Relaxed point defects in Sr6PbO8 (Fm-3m)

Each is one defect in a periodic cell, named by the atoms that it adds and removes. Nearby atoms may have rearranged, and its site needn't be the most stable one. Unless it was free, the lattice is the bulk crystal's, which may come from another functional.

Pb in place of one Sr atom (O32Pb5Sr23, charge +2), relaxed in r2SCAN:
60
Lattice="0 10.2071 0 -10.2071 0 0 0 0 10.2071" pbc="T T T"
O -8.031 0.035 0.034
O -2.176 0.034 0.035
Pb 0 0.017 0.012
O -5.102 2.851 0.035
O -5.105 7.346 0.007
O -0.001 8.016 0.056
O 0 2.362 0.267
O -5.105 5.064 2.244
O -10.205 0.28 2.356
O -7.891 2.552 2.547
O -2.314 2.553 2.546
Pb 0 2.559 2.545
Sr -7.65 5.116 2.521
Sr -2.559 5.118 2.522
Sr -0.002 7.648 2.545
O -7.689 7.654 2.547
Sr -5.104 7.653 2.549
O -2.521 7.658 2.546
Sr -5.102 2.55 2.551
Sr -7.65 10.192 2.574
Sr -2.553 10.194 2.577
O -0.001 4.837 2.737
O -5.102 0.035 2.845
O 0 2.748 4.822
O -10.205 7.3 5.039
O -5.105 2.253 5.063
Sr -7.652 2.526 5.111
Sr -2.556 2.521 5.111
O -8.03 5.068 5.062
O -2.176 5.065 5.064
Pb 0 5.092 5.082
Sr -7.644 7.654 5.104
Sr -2.56 7.65 5.104
O -5.102 7.966 5.09
O -7.337 10.205 5.102
Pb -5.105 10.201 5.102
O -2.874 10.201 5.103
O -5.103 0.01 7.335
O 0 5.04 7.29
O -7.691 2.555 7.65
Sr -5.106 2.55 7.653
Sr -0.003 2.549 7.657
O -2.52 2.555 7.651
Sr -7.645 5.114 7.65
Sr -2.561 5.114 7.651
O -7.674 7.658 7.65
Sr -5.103 7.655 7.652
O -2.533 7.658 7.651
Sr -0.001 7.65 7.653
Sr -7.644 10.205 7.654
Sr -2.56 10.204 7.654
O 0.001 0.058 8.013
O -5.103 5.092 7.962
Sr -7.649 2.577 10.188
Sr -2.556 2.576 10.189
O -7.335 5.106 10.199
Pb -5.104 5.11 10.195
O -2.873 5.104 10.2
Sr -7.647 7.655 10.196
Sr -2.563 7.653 10.195

Pb in place of one Sr atom (O32Pb5Sr23, charge +1, atomic moments summing to 0.9 μB), relaxed in r2SCAN:
60
Lattice="0 10.2071 0 -10.2071 0 0 0 0 10.2071" pbc="T T T"
O -8.002 0.015 0.013
O -2.215 0.015 0.012
O -5.103 2.858 0.014
O -5.103 7.344 0.001
O 0 7.983 0.025
O 0 2.28 0.092
O -5.104 5.087 2.239
O 0 0.096 2.274
O -7.713 2.551 2.548
Sr -5.103 2.552 2.548
O -2.494 2.552 2.548
Pb -0.001 2.551 2.547
Sr -7.653 5.109 2.534
Sr -2.554 5.11 2.534
O -7.673 7.655 2.549
Sr -5.103 7.656 2.547
Sr 0 7.655 2.548
O -2.533 7.656 2.55
Sr -7.654 10.2 2.562
Sr -2.552 10.202 2.562
O -5.103 0.017 2.85
O 0 5.005 2.814
O 0 2.822 4.999
O -7.339 -0.001 5.1
Pb -5.102 0.002 5.094
O -5.103 2.248 5.083
Sr -7.653 2.539 5.105
Sr -2.554 2.538 5.106
O -7.999 5.088 5.083
O -2.211 5.087 5.082
Pb -0.002 5.108 5.098
O 0 7.326 5.071
Sr -7.645 7.655 5.103
Sr -2.56 7.653 5.105
O -5.103 7.97 5.095
O -2.865 10.205 5.101
O -5.102 0.003 7.331
O 0 5.074 7.315
Sr 0 2.549 7.649
Sr -2.561 5.111 7.649
Sr -7.645 -0.001 7.652
Sr -2.56 0.002 7.652
Sr -5.103 2.549 7.653
O -7.674 2.554 7.652
O -2.533 2.556 7.652
Sr -7.645 5.109 7.651
O -7.668 7.658 7.652
Sr -5.105 7.652 7.652
O -2.542 7.66 7.654
Sr -0.002 7.654 7.651
O 0 0.028 7.982
O -5.103 5.096 7.965
Sr -7.654 2.565 10.197
Sr -2.553 2.563 10.199
O -7.341 5.104 10.202
Pb -5.103 5.106 10.201
O -2.865 5.104 10.201
Sr -7.644 7.655 10.201
Sr -2.561 7.655 10.203
Pb -0.006 10.202 10.198
